Relaxed structures from a DFT study of P substituting for Al at the coincidence interface of NiAl(110) with Ru(0001)

They can include metastable forms and reference structures, such as a clean host or a free molecule. Learned potentials proposed many of the starting structures, and made any amorphous part.

A periodic cell (Al55Ni56PRu60), relaxed in r2SCAN with the first 31 atoms held:
172
Lattice="0 8.0993 0 -11.4542 -4.0497 0 -1.27 0 22.9982" pbc="T T T"
Ru -9.828 -2.694 18.972
Ru -12.131 -1.323 18.952
Ru -7.493 -1.332 18.971
Ru -9.79 0.001 18.965
Ru -5.289 0.001 19.039
Ru -12.131 1.324 18.952
Ru -7.493 1.334 18.971
Ru -2.93 1.272 18.964
Ru -9.828 2.695 18.972
Ru -5.188 2.766 18.962
Ru -12.036 4.05 19.011
Ru -7.566 4.05 18.987
Ru -5.188 5.334 18.962
Ru -2.93 6.829 18.964
Ru -2.924 4.05 19.089
Al -11.429 -2.161 21.174
Al -8.602 -2.043 21.175
Ni -7.287 0.001 21.225
Ni -4.118 0.001 21.246
Ni -1.669 0.001 21.24
Al -5.777 1.871 21.181
Al -8.602 2.044 21.175
Al -11.429 2.162 21.174
Al -2.874 2.252 21.186
Ni -9.928 4.05 21.223
Ni -4.55 4.05 21.21
Ni -1.196 4.05 21.193
Al -2.874 5.849 21.186
Al -5.777 6.229 21.181
Ni -10.062 0.001 21.402
Ni -7.091 4.05 21.38
Ni -8.777 -2.055 0.234
Ni -5.896 -2.016 0.238
Al -4.455 -0.008 0.221
Ni -8.778 2.04 0.24
Ni -5.9 1.997 0.241
Ni -3.039 2.026 0.207
Ni -0.188 2.027 0.204
Al -10.231 4.041 0.204
Al -1.613 4.042 0.222
Ni -3.04 6.057 0.211
Ni -0.185 6.057 0.21
Al -10.216 -0.009 0.304
Al -7.336 -0.01 0.283
Al -1.619 -0.012 0.306
Al -7.327 4.04 0.263
Al -4.46 4.038 0.316
Al -10.217 -2.051 2.263
Al -7.34 -2.047 2.273
Ni -8.777 -0.023 2.297
Ni -5.898 -0.022 2.271
Ni -3.061 -0.023 2.29
Al -10.216 2.007 2.276
Al -7.346 2.003 2.283
Al -4.478 1.999 2.278
Al -1.624 2.003 2.265
Ni -8.785 4.03 2.255
Ni -5.912 4.025 2.295
Ni -3.04 4.026 2.29
Ni -0.204 4.026 2.286
Al -4.475 6.055 2.279
Al -1.621 6.051 2.273
Ni -0.186 8.077 2.281
Ni -11.653 -2.063 4.289
Ni -8.78 -2.055 4.287
Al -10.222 -0.034 4.3
Al -7.336 -0.033 4.31
Al -4.496 -0.034 4.322
Al -1.631 -0.036 4.304
Ni -11.652 1.99 4.318
Ni -8.782 1.982 4.32
Ni -5.92 1.996 4.319
Ni -3.062 1.99 4.31
Al -10.212 4.013 4.293
Al -7.36 4.014 4.303
Al -4.486 4.016 4.316
Al -1.632 4.016 4.307
Ni -5.918 6.035 4.309
Ni -3.06 6.042 4.319
Al -10.226 -2.071 6.311
Al -7.361 -2.067 6.333
Ni -11.667 -0.044 6.303
Ni -8.785 -0.048 6.305
Ni -3.063 -0.048 6.341
Al -1.631 1.984 6.336
Ni -11.65 4.009 6.304
Ni -8.799 4.005 6.32
Ni -5.937 4 6.331
Ni -3.053 4.01 6.342
Ni -5.93 -0.037 6.379
Al -10.227 1.983 6.353
Al -7.376 1.977 6.363
Al -4.491 1.976 6.351
Al -4.497 6.036 6.351
Al -1.621 6.029 6.362
Al -10.237 -0.093 8.254
Al -1.607 -0.055 8.31
Al -10.246 4.036 8.332
Al -7.397 3.989 8.333
Al -4.504 3.998 8.327
Ni -11.668 -2.068 8.384
Ni -8.799 -2.088 8.371
Al -4.465 -0.051 8.414
Al -7.402 -0.041 8.384
Ni -5.931 1.947 8.385
Ni -3.046 1.989 8.399
Al -1.63 4.011 8.387
Ni -5.95 6.048 8.382
Ni -3.067 6.011 8.402
Ni -11.614 1.965 8.5
Ni -8.882 1.985 8.501
Ni -5.965 3.957 10.205
Ni -2.822 -0.054 10.343
Ni -11.438 -0.026 10.345
Ni -8.978 -0.007 10.293
P -10.243 2.161 10.323
Al -10.204 -2.228 10.407
Al -7.367 -2.022 10.423
Ni -5.978 -0.052 10.379
Al -4.505 1.863 10.438
Al -1.637 2.188 10.41
Ni -11.745 3.902 10.374
Ni -8.774 3.912 10.402
Ni -3.297 3.997 10.409
Al -4.556 6.106 10.435
Al -7.335 1.901 10.461
Al -1.711 5.808 10.452
Ru -10.521 1.328 12.468
Ru -1.4 4.048 12.523
Ru -10.557 -1.254 12.62
Ru -5.945 -1.345 12.631
Ru -8.156 0.014 12.611
Ru -3.711 0.014 12.626
Ru -1.358 1.282 12.643
Ru -5.935 1.358 12.633
Ru -3.622 2.713 12.644
Ru -10.487 4.076 12.596
Ru -5.931 4.077 12.644
Ru -8.269 5.364 12.637
Ru -3.621 5.396 12.647
Ru -8.251 2.753 12.668
Ru -1.367 6.819 12.651
Ru -9.798 -2.678 14.729
Ru -12.08 -1.341 14.709
Ru -7.495 -1.345 14.743
Ru -9.762 0.015 14.709
Ru -12.066 1.347 14.686
Ru -2.912 1.346 14.727
Ru -9.796 2.693 14.733
Ru -5.195 2.719 14.732
Ru -7.487 4.059 14.723
Ru -5.195 5.4 14.743
Ru -2.912 6.764 14.727
Ru -5.22 0.004 14.755
Ru -7.496 1.357 14.751
Ru -12.058 4.046 14.788
Ru -2.912 4.054 14.77
Ru -3.699 0.003 16.839
Ru -10.528 4.054 16.844
Ru -1.382 4.057 16.809
Ru -5.959 -1.352 16.864
Ru -10.551 -1.33 16.871
Ru -8.253 0.003 16.881
Ru -10.553 1.339 16.866
Ru -1.38 1.348 16.881
Ru -5.956 1.36 16.864
Ru -8.262 2.706 16.866
Ru -3.661 2.702 16.878
Ru -5.987 4.053 16.889
Ru -8.262 5.401 16.865
Ru -3.661 5.405 16.878
Ru -1.378 6.752 16.883

A periodic cell (Al55Ni56PRu60), relaxed in r2SCAN with the first 31 atoms held:
172
Lattice="0 8.0993 0 -11.4542 -4.0497 0 -1.27 0 22.9982" pbc="T T T"
Ru -9.828 -2.694 18.972
Ru -12.131 -1.323 18.952
Ru -7.493 -1.332 18.971
Ru -9.79 0.001 18.965
Ru -5.289 0.001 19.039
Ru -12.131 1.324 18.952
Ru -7.493 1.334 18.971
Ru -2.93 1.272 18.964
Ru -9.828 2.695 18.972
Ru -5.188 2.766 18.962
Ru -12.036 4.05 19.011
Ru -7.566 4.05 18.987
Ru -5.188 5.334 18.962
Ru -2.93 6.829 18.964
Ru -2.924 4.05 19.089
Al -11.429 -2.161 21.174
Al -8.602 -2.043 21.175
Ni -7.287 0.001 21.225
Ni -4.118 0.001 21.246
Ni -1.669 0.001 21.24
Al -5.777 1.871 21.181
Al -8.602 2.044 21.175
Al -11.429 2.162 21.174
Al -2.874 2.252 21.186
Ni -9.928 4.05 21.223
Ni -4.55 4.05 21.21
Ni -1.196 4.05 21.193
Al -2.874 5.849 21.186
Al -5.777 6.229 21.181
Ni -10.062 0.001 21.402
Ni -7.091 4.05 21.38
Ni -8.77 -2.05 0.238
Ni -5.891 -2.009 0.242
Al -4.447 -0.003 0.221
Ni -8.77 2.045 0.236
Ni -5.892 2.005 0.236
Ni -3.031 2.033 0.204
Ni -0.177 2.034 0.206
Al -10.223 4.047 0.202
Al -1.604 4.048 0.221
Ni -3.03 6.065 0.213
Ni -0.178 6.062 0.207
Al -10.208 -0.002 0.302
Al -7.33 -0.004 0.281
Al -1.609 -0.003 0.305
Al -7.321 4.048 0.263
Al -4.452 4.049 0.316
Al -10.199 -2.036 2.272
Al -7.331 -2.031 2.281
Ni -8.767 -0.007 2.294
Ni -5.889 -0.005 2.27
Ni -3.04 -0.009 2.288
Ni -0.164 -0.007 2.279
Al -10.201 2.022 2.272
Al -7.334 2.018 2.272
Al -4.46 2.014 2.269
Al -1.6 2.019 2.264
Ni -8.776 4.043 2.253
Ni -5.901 4.044 2.294
Ni -3.018 4.04 2.289
Ni -0.182 4.043 2.284
Al -4.461 6.071 2.28
Al -1.603 6.066 2.271
Ni -11.622 -2.036 4.305
Ni -8.766 -2.032 4.311
Al -10.196 -0.012 4.312
Al -7.324 -0.013 4.308
Al -4.475 -0.013 4.305
Al -1.594 -0.012 4.3
Ni -11.623 2.014 4.31
Ni -8.765 2.008 4.303
Ni -5.905 2.021 4.291
Ni -3.029 2.01 4.292
Al -10.191 4.038 4.308
Al -7.349 4.039 4.298
Al -4.459 4.039 4.299
Al -1.598 4.039 4.304
Ni -5.903 6.054 4.319
Ni -3.029 6.065 4.32
Al -10.202 -2.045 6.348
Ni -11.636 -0.01 6.325
Ni -8.753 -0.021 6.332
Ni -3.026 -0.011 6.301
Al -10.19 2.015 6.345
Al -7.333 2.005 6.335
Al -4.465 2.005 6.311
Al -1.6 2.014 6.338
Ni -11.624 4.031 6.337
Ni -8.769 4.039 6.346
Ni -5.909 4.031 6.291
Ni -3.016 4.045 6.314
Al -4.463 6.063 6.343
Al -7.326 -2.037 6.359
Ni -5.905 -0.024 6.35
Al -1.607 6.058 6.359
Al -10.206 -0.019 8.293
Al -4.431 0.018 8.318
Al -1.624 -0.03 8.318
Al -7.318 4.044 8.323
Al -4.464 3.988 8.256
Ni -8.778 -2.057 8.397
Ni -11.654 -2.05 8.417
Al -7.337 -0.019 8.392
Ni -11.614 2.007 8.403
Ni -8.747 2.028 8.4
Ni -5.898 1.988 8.371
Ni -3.029 2.031 8.38
Al -10.213 4.035 8.397
Al -1.594 4.035 8.385
Ni -5.829 6.092 8.447
Ni -3.084 6.015 8.466
Ni -5.833 4.18 10.189
Ni -3.007 -0.241 10.31
Ni -8.918 -0.004 10.284
Al -10.194 -2.26 10.429
Al -7.358 -1.916 10.444
Ni -5.759 -0.09 10.373
Ni -11.381 -0.034 10.382
Al -7.274 1.924 10.443
Al -4.5 1.948 10.425
Al -10.152 2.233 10.423
Al -1.667 2.21 10.425
Ni -11.938 4.045 10.407
Ni -8.55 4.047 10.394
Ni -3.26 4.069 10.369
Al -1.541 5.818 10.43
P -4.515 6.101 10.397
Ru -10.498 4.051 12.527
Ru -1.407 4.062 12.532
Ru -3.668 5.445 12.541
Ru -5.943 -1.355 12.627
Ru -10.566 -1.265 12.637
Ru -8.189 0.006 12.614
Ru -10.568 1.279 12.632
Ru -5.946 1.352 12.629
Ru -8.277 2.728 12.634
Ru -3.632 2.724 12.635
Ru -5.975 4.025 12.65
Ru -8.278 5.369 12.641
Ru -1.37 6.822 12.645
Ru -3.713 0.061 12.651
Ru -1.355 1.304 12.663
Ru -9.805 -2.69 14.737
Ru -12.091 -1.339 14.72
Ru -7.497 -1.348 14.729
Ru -9.763 0.006 14.729
Ru -12.096 1.357 14.713
Ru -7.5 1.355 14.748
Ru -2.92 1.356 14.725
Ru -9.804 2.698 14.738
Ru -5.201 2.713 14.733
Ru -7.507 4.051 14.723
Ru -5.2 5.388 14.721
Ru -2.928 6.762 14.712
Ru -5.23 0 14.763
Ru -12.064 4.051 14.784
Ru -2.927 4.068 14.753
Ru -3.704 0.003 16.84
Ru -10.535 4.052 16.845
Ru -1.396 4.056 16.811
Ru -5.964 -1.361 16.862
Ru -10.557 -1.335 16.873
Ru -8.253 -0.002 16.878
Ru -10.559 1.34 16.874
Ru -1.385 1.347 16.884
Ru -5.961 1.358 16.864
Ru -8.267 2.702 16.865
Ru -3.666 2.707 16.877
Ru -5.992 4.051 16.885
Ru -8.266 5.399 16.865
Ru -3.669 5.405 16.873
Ru -1.389 6.757 16.881

A periodic cell (Al55Ni56PRu60), relaxed in r2SCAN with the first 31 atoms held:
172
Lattice="0 8.0993 0 -11.4542 -4.0497 0 -1.27 0 22.9982" pbc="T T T"
Ru -9.828 -2.694 18.972
Ru -12.131 -1.323 18.952
Ru -7.493 -1.332 18.971
Ru -9.79 0.001 18.965
Ru -5.289 0.001 19.039
Ru -12.131 1.324 18.952
Ru -7.493 1.334 18.971
Ru -2.93 1.272 18.964
Ru -9.828 2.695 18.972
Ru -5.188 2.766 18.962
Ru -12.036 4.05 19.011
Ru -7.566 4.05 18.987
Ru -5.188 5.334 18.962
Ru -2.93 6.829 18.964
Ru -2.924 4.05 19.089
Al -11.429 -2.161 21.174
Al -8.602 -2.043 21.175
Ni -7.287 0.001 21.225
Ni -4.118 0.001 21.246
Ni -1.669 0.001 21.24
Al -5.777 1.871 21.181
Al -8.602 2.044 21.175
Al -11.429 2.162 21.174
Al -2.874 2.252 21.186
Ni -9.928 4.05 21.223
Ni -4.55 4.05 21.21
Ni -1.196 4.05 21.193
Al -2.874 5.849 21.186
Al -5.777 6.229 21.181
Ni -10.062 0.001 21.402
Ni -7.091 4.05 21.38
Ni -8.774 -2.047 0.241
Ni -5.893 -2.007 0.242
Al -4.449 -0.001 0.22
Ni -8.773 2.046 0.233
Ni -5.894 2.006 0.236
Ni -3.033 2.033 0.207
Ni -0.18 2.035 0.208
Al -10.226 4.048 0.203
Al -1.607 4.048 0.22
Ni -3.033 6.065 0.211
Ni -0.182 6.064 0.205
Al -10.212 -0.001 0.304
Al -7.332 -0.002 0.282
Al -1.613 0 0.304
Al -4.454 4.05 0.315
Al -7.323 4.05 0.263
Al -10.208 -2.033 2.274
Al -7.335 -2.029 2.282
Ni -8.773 -0.007 2.295
Ni -5.887 -0.002 2.27
Ni -3.044 -0.004 2.287
Ni -0.178 -0.004 2.277
Al -10.21 2.024 2.266
Al -7.336 2.021 2.271
Al -4.462 2.018 2.27
Al -1.609 2.022 2.27
Ni -8.78 4.044 2.253
Ni -5.901 4.048 2.294
Ni -3.022 4.046 2.289
Ni -0.196 4.046 2.287
Al -4.464 6.074 2.279
Al -1.611 6.07 2.27
Ni -11.639 -2.033 4.31
Ni -8.775 -2.026 4.316
Al -10.215 -0.008 4.303
Al -7.325 -0.008 4.302
Al -4.476 -0.009 4.311
Al -1.613 -0.007 4.31
Ni -11.639 2.02 4.305
Ni -8.776 2.012 4.286
Ni -5.899 2.024 4.291
Ni -3.04 2.016 4.309
Al -10.204 4.044 4.293
Al -7.349 4.043 4.293
Al -4.46 4.043 4.305
Al -1.612 4.043 4.319
Ni -5.9 6.059 4.32
Ni -3.039 6.069 4.316
Al -7.342 -2.032 6.34
Ni -11.639 -0.013 6.339
Ni -8.78 -0.005 6.296
Ni -5.897 -0.018 6.349
Ni -3.055 -0.016 6.337
Al -10.208 2.02 6.333
Al -7.34 2.013 6.307
Al -4.473 2.009 6.341
Al -1.619 2.019 6.349
Ni -11.625 4.046 6.321
Ni -5.897 4.037 6.294
Ni -3.043 4.044 6.348
Ni -8.791 4.051 6.31
Al -10.201 -2.036 6.356
Al -4.481 6.069 6.365
Al -1.607 6.061 6.351
Al -10.188 -0.025 8.311
Al -7.373 0.026 8.3
Al -1.602 -0.012 8.296
Al -7.346 3.996 8.254
Al -4.496 4.051 8.332
Ni -11.653 -2.03 8.402
Al -4.462 -0.01 8.413
Ni -11.615 2.001 8.414
Ni -8.777 2.032 8.368
Ni -5.909 1.994 8.374
Ni -3.065 2.035 8.415
Al -10.218 4.04 8.378
Al -1.606 4.042 8.396
Ni -3.034 6.051 8.408
Ni -8.72 -2.075 8.458
Ni -5.975 6.103 8.451
Ni -5.996 4.199 10.195
Ni -8.792 -0.204 10.277
Ni -2.826 0.009 10.335
Al -10.249 -2.255 10.427
P -7.321 -1.99 10.415
Ni -6.103 -0.085 10.37
Ni -11.333 -0.008 10.4
Al -4.552 1.907 10.447
Al -7.323 1.969 10.429
Al -10.129 2.187 10.42
Al -1.644 2.259 10.424
Ni -11.844 4.017 10.37
Ni -8.588 4.073 10.352
Ni -3.304 4.051 10.416
Al -1.606 5.826 10.427
Al -4.453 6.221 10.447
Ru -10.488 4.052 12.54
Ru -1.402 4.051 12.514
Ru -8.242 5.412 12.541
Ru -5.956 -1.361 12.619
Ru -10.556 -1.264 12.645
Ru -8.194 0.047 12.643
Ru -3.717 0.001 12.624
Ru -5.949 1.347 12.63
Ru -1.364 1.284 12.637
Ru -8.279 2.743 12.627
Ru -3.627 2.705 12.644
Ru -1.365 6.82 12.639
Ru -10.571 1.282 12.65
Ru -5.929 4.023 12.655
Ru -3.635 5.386 12.652
Ru -9.789 -2.695 14.714
Ru -12.089 -1.348 14.717
Ru -7.502 -1.346 14.736
Ru -9.767 0.005 14.738
Ru -5.23 -0.006 14.743
Ru -2.917 1.339 14.727
Ru -12.093 1.352 14.722
Ru -9.799 2.701 14.739
Ru -5.198 2.706 14.736
Ru -7.502 4.065 14.703
Ru -5.205 5.39 14.732
Ru -2.919 6.758 14.726
Ru -7.496 1.369 14.754
Ru -2.918 4.046 14.777
Ru -12.056 4.052 14.773
Ru -3.707 0 16.837
Ru -10.532 4.055 16.84
Ru -1.389 4.051 16.816
Ru -5.963 -1.358 16.861
Ru -10.553 -1.341 16.874
Ru -8.251 0.003 16.878
Ru -10.557 1.342 16.875
Ru -1.383 1.343 16.882
Ru -5.959 1.357 16.864
Ru -8.264 2.711 16.864
Ru -3.666 2.697 16.879
Ru -5.992 4.05 16.887
Ru -8.265 5.4 16.859
Ru -3.666 5.402 16.878
Ru -1.384 6.758 16.881

A periodic cell (Al55Ni56PRu60), relaxed in r2SCAN with the first 31 atoms held:
172
Lattice="0 8.0993 0 -11.4542 -4.0497 0 -1.27 0 22.9982" pbc="T T T"
Ru -9.828 -2.694 18.972
Ru -12.131 -1.323 18.952
Ru -7.493 -1.332 18.971
Ru -9.79 0.001 18.965
Ru -5.289 0.001 19.039
Ru -12.131 1.324 18.952
Ru -7.493 1.334 18.971
Ru -2.93 1.272 18.964
Ru -9.828 2.695 18.972
Ru -5.188 2.766 18.962
Ru -12.036 4.05 19.011
Ru -7.566 4.05 18.987
Ru -5.188 5.334 18.962
Ru -2.93 6.829 18.964
Ru -2.924 4.05 19.089
Al -11.429 -2.161 21.174
Al -8.602 -2.043 21.175
Ni -7.287 0.001 21.225
Ni -4.118 0.001 21.246
Ni -1.669 0.001 21.24
Al -5.777 1.871 21.181
Al -8.602 2.044 21.175
Al -11.429 2.162 21.174
Al -2.874 2.252 21.186
Ni -9.928 4.05 21.223
Ni -4.55 4.05 21.21
Ni -1.196 4.05 21.193
Al -2.874 5.849 21.186
Al -5.777 6.229 21.181
Ni -10.062 0.001 21.402
Ni -7.091 4.05 21.38
Ni -8.771 -2.047 0.237
Ni -5.891 -2.006 0.241
Al -4.451 0.001 0.223
Ni -8.769 2.049 0.237
Ni -5.891 2.008 0.242
Ni -3.036 2.036 0.21
Ni -0.18 2.035 0.208
Al -10.224 4.05 0.198
Al -1.605 4.05 0.227
Ni -3.035 6.066 0.211
Ni -0.182 6.067 0.207
Al -10.21 0.002 0.309
Al -7.333 0 0.286
Al -1.616 0.002 0.302
Al -7.318 4.051 0.261
Al -4.452 4.051 0.319
Ni -8.774 4.051 2.238
Al -10.205 -2.026 2.265
Al -7.331 -2.023 2.278
Ni -8.768 0.001 2.314
Ni -5.891 0.001 2.276
Ni -3.047 0.001 2.286
Ni -0.173 0.001 2.261
Al -10.205 2.027 2.265
Al -7.331 2.024 2.278
Al -4.464 2.022 2.284
Al -1.61 2.029 2.268
Ni -3.023 4.05 2.298
Ni -5.901 4.05 2.297
Ni -0.189 4.05 2.307
Al -4.464 6.078 2.283
Al -1.61 6.072 2.268
Ni -11.634 -2.028 4.293
Ni -8.769 -2.02 4.293
Al -10.205 -0.001 4.329
Al -7.342 -0.001 4.338
Al -4.471 -0.001 4.316
Al -1.611 -0.001 4.294
Ni -11.633 2.026 4.293
Ni -8.769 2.018 4.292
Ni -5.911 2.023 4.317
Ni -3.03 2.03 4.316
Al -10.195 4.049 4.272
Al -7.346 4.049 4.297
Al -4.47 4.049 4.315
Al -1.591 4.049 4.339
Ni -5.91 6.075 4.316
Ni -3.03 6.069 4.317
Al -10.207 -2.072 6.3
Al -7.352 -2.014 6.338
Ni -3.019 -0.003 6.338
Al -7.353 2.01 6.338
Al -4.467 2.019 6.34
Al -1.593 2.034 6.349
Al -10.207 2.068 6.299
Ni -11.635 4.048 6.29
Ni -8.779 4.047 6.314
Ni -5.925 4.047 6.327
Ni -3.034 4.047 6.336
Al -4.467 6.076 6.339
Al -1.593 6.061 6.349
Ni -8.856 -0.002 6.45
Ni -5.89 -0.003 6.356
Ni -11.563 -0.002 6.457
P -10.224 -0.005 8.31
Al -1.565 -0.004 8.299
Al -7.382 4.047 8.304
Al -4.48 4.046 8.316
Ni -8.839 -1.983 8.378
Ni -11.561 -1.936 8.412
Al -7.297 -0.003 8.366
Al -4.437 -0.002 8.388
Ni -11.559 1.929 8.414
Ni -8.841 1.976 8.376
Ni -5.909 2.006 8.364
Ni -3.031 2.031 8.391
Al -10.221 4.047 8.379
Al -1.663 4.048 8.401
Ni -5.908 6.087 8.364
Ni -3.033 6.061 8.391
Ni -8.951 -0.003 10.15
Ni -5.939 4.043 10.181
Ni -11.372 -0.002 10.308
Ni -2.87 -0.002 10.307
Al -7.335 -1.935 10.426
Ni -5.912 -0.002 10.377
Al -7.338 1.929 10.426
Al -4.512 1.942 10.425
Al -1.625 2.238 10.416
Ni -11.869 4.048 10.383
Ni -8.573 4.048 10.39
Ni -3.271 4.048 10.411
Al -1.627 5.86 10.415
Al -4.514 6.152 10.427
Al -10.169 -2.275 10.47
Al -10.168 2.273 10.47
Ru -8.185 0.003 12.549
Ru -10.493 4.051 12.547
Ru -1.397 4.053 12.492
Ru -10.565 -1.269 12.643
Ru -5.942 -1.349 12.627
Ru -3.719 0.005 12.616
Ru -10.564 1.274 12.645
Ru -1.363 1.286 12.643
Ru -5.942 1.355 12.626
Ru -8.27 2.735 12.634
Ru -3.626 2.711 12.643
Ru -5.946 4.056 12.631
Ru -8.272 5.37 12.635
Ru -3.626 5.393 12.646
Ru -1.362 6.816 12.641
Ru -9.797 -2.689 14.735
Ru -12.091 -1.348 14.715
Ru -7.499 -1.347 14.732
Ru -9.758 0.002 14.725
Ru -5.226 0.003 14.748
Ru -2.916 1.343 14.724
Ru -12.091 1.352 14.715
Ru -7.498 1.351 14.734
Ru -9.798 2.692 14.736
Ru -5.201 2.713 14.726
Ru -7.498 4.053 14.714
Ru -5.201 5.393 14.73
Ru -2.917 6.761 14.722
Ru -12.062 4.051 14.78
Ru -2.92 4.05 14.772
Ru -3.705 0.001 16.836
Ru -10.532 4.05 16.842
Ru -1.39 4.052 16.814
Ru -5.963 -1.356 16.859
Ru -10.555 -1.338 16.872
Ru -8.251 0 16.873
Ru -10.555 1.338 16.874
Ru -1.384 1.345 16.883
Ru -5.962 1.358 16.86
Ru -8.263 2.702 16.862
Ru -3.667 2.698 16.878
Ru -5.99 4.049 16.885
Ru -8.263 5.399 16.864
Ru -3.666 5.404 16.878
Ru -1.384 6.757 16.882

A periodic cell (Al55Ni56PRu60), relaxed in r2SCAN with the first 31 atoms held:
172
Lattice="0 8.0993 0 -11.4542 -4.0497 0 -1.27 0 22.9982" pbc="T T T"
Ru -9.828 -2.694 18.972
Ru -12.131 -1.323 18.952
Ru -7.493 -1.332 18.971
Ru -9.79 0.001 18.965
Ru -5.289 0.001 19.039
Ru -12.131 1.324 18.952
Ru -7.493 1.334 18.971
Ru -2.93 1.272 18.964
Ru -9.828 2.695 18.972
Ru -5.188 2.766 18.962
Ru -12.036 4.05 19.011
Ru -7.566 4.05 18.987
Ru -5.188 5.334 18.962
Ru -2.93 6.829 18.964
Ru -2.924 4.05 19.089
Al -11.429 -2.161 21.174
Al -8.602 -2.043 21.175
Ni -7.287 0.001 21.225
Ni -4.118 0.001 21.246
Ni -1.669 0.001 21.24
Al -5.777 1.871 21.181
Al -8.602 2.044 21.175
Al -11.429 2.162 21.174
Al -2.874 2.252 21.186
Ni -9.928 4.05 21.223
Ni -4.55 4.05 21.21
Ni -1.196 4.05 21.193
Al -2.874 5.849 21.186
Al -5.777 6.229 21.181
Ni -10.062 0.001 21.402
Ni -7.091 4.05 21.38
Ni -8.77 -2.047 0.238
Ni -5.895 -2.005 0.24
Al -4.447 0.001 0.225
Ni -8.769 2.048 0.239
Ni -5.895 2.007 0.241
Ni -3.035 2.037 0.209
Ni -0.177 2.038 0.207
Al -10.226 4.05 0.208
Al -1.606 4.05 0.215
Ni -3.033 6.065 0.21
Ni -0.179 6.064 0.207
Al -10.206 0.002 0.301
Al -7.329 0 0.284
Al -1.611 0.002 0.31
Al -7.323 4.051 0.266
Al -4.458 4.051 0.313
Al -10.202 -2.031 2.269
Al -7.333 -2.025 2.285
Ni -8.766 0.001 2.295
Ni -5.888 0 2.276
Ni -3.044 0 2.307
Ni -0.173 0 2.3
Al -10.202 2.032 2.269
Al -7.333 2.026 2.285
Al -4.466 2.02 2.276
Al -1.607 2.024 2.263
Ni -3.025 4.05 2.273
Ni -8.777 4.051 2.26
Ni -5.903 4.05 2.295
Ni -0.188 4.05 2.269
Al -4.466 6.08 2.276
Al -1.608 6.076 2.264
Ni -11.631 -2.026 4.293
Ni -8.777 -2.028 4.31
Al -10.201 -0.001 4.297
Al -7.331 -0.001 4.314
Al -4.459 -0.001 4.341
Al -1.607 -0.001 4.327
Ni -11.631 2.024 4.293
Ni -8.776 2.026 4.309
Ni -5.894 2.023 4.316
Ni -3.039 2.023 4.296
Al -10.213 4.048 4.326
Al -7.341 4.049 4.308
Al -4.465 4.049 4.302
Al -1.609 4.049 4.284
Ni -5.894 6.075 4.315
Ni -3.039 6.076 4.297
Al -10.218 -2.04 6.344
Al -7.34 -2.025 6.333
Ni -11.63 -0.002 6.297
Ni -8.791 -0.004 6.333
Al -10.217 2.034 6.343
Al -7.341 2.02 6.333
Al -4.455 2.008 6.344
Al -1.606 2.067 6.303
Ni -8.778 4.047 6.331
Ni -5.883 4.047 6.326
Ni -3.035 4.048 6.316
Al -1.606 6.027 6.303
Al -4.455 6.087 6.343
Ni -5.912 -0.003 6.357
Ni -11.703 4.046 6.449
Ni -2.954 -0.003 6.463
Al -10.246 -0.004 8.296
P -1.586 -0.007 8.312
Al -7.337 4.046 8.31
Al -4.434 4.045 8.311
Ni -11.713 -2.113 8.409
Ni -8.778 -2.038 8.376
Al -7.367 -0.003 8.363
Al -4.509 -0.002 8.391
Ni -8.78 2.031 8.375
Ni -5.903 2.005 8.364
Ni -2.971 1.973 8.394
Ni -11.709 2.103 8.411
Al -10.156 4.047 8.392
Al -1.598 4.047 8.382
Ni -5.901 6.086 8.364
Ni -2.973 6.12 8.392
Ni -2.824 -0.003 10.193
Ni -5.897 4.043 10.182
Ni -8.895 -0.005 10.263
Ni -11.869 4.049 10.284
Al -10.177 -2.218 10.411
Al -7.315 -1.968 10.424
Ni -11.373 0.001 10.392
Ni -5.966 -0.002 10.38
Al -4.494 1.91 10.426
Al -7.32 1.961 10.425
Al -10.175 2.215 10.412
Ni -8.589 4.049 10.392
Ni -3.285 4.047 10.413
Al -4.494 6.184 10.426
Al -1.632 2.297 10.472
Al -1.635 5.801 10.47
Ru -10.497 4.052 12.495
Ru -1.403 4.054 12.541
Ru -5.944 -1.352 12.626
Ru -10.563 -1.272 12.637
Ru -8.179 0.005 12.603
Ru -3.714 0.005 12.558
Ru -10.564 1.279 12.639
Ru -5.945 1.359 12.628
Ru -8.274 2.736 12.637
Ru -3.634 2.713 12.643
Ru -5.951 4.056 12.634
Ru -8.275 5.37 12.636
Ru -3.634 5.391 12.645
Ru -1.357 6.821 12.647
Ru -1.358 1.283 12.65
Ru -9.8 -2.693 14.732
Ru -12.088 -1.352 14.721
Ru -7.5 -1.349 14.738
Ru -9.765 0.003 14.725
Ru -5.222 0.003 14.742
Ru -2.919 1.341 14.713
Ru -12.088 1.356 14.721
Ru -7.498 1.354 14.741
Ru -9.801 2.698 14.733
Ru -5.202 2.712 14.729
Ru -7.499 4.054 14.716
Ru -5.201 5.394 14.733
Ru -2.92 6.764 14.711
Ru -12.06 4.051 14.784
Ru -2.924 4.051 14.775
Ru -3.703 0.001 16.831
Ru -10.532 4.051 16.842
Ru -1.391 4.052 16.816
Ru -5.962 -1.354 16.86
Ru -10.555 -1.338 16.873
Ru -8.253 0 16.876
Ru -10.555 1.34 16.875
Ru -1.386 1.344 16.882
Ru -5.96 1.357 16.86
Ru -8.264 2.703 16.863
Ru -3.667 2.697 16.878
Ru -5.991 4.05 16.884
Ru -8.264 5.398 16.865
Ru -3.666 5.406 16.878
Ru -1.387 6.758 16.881
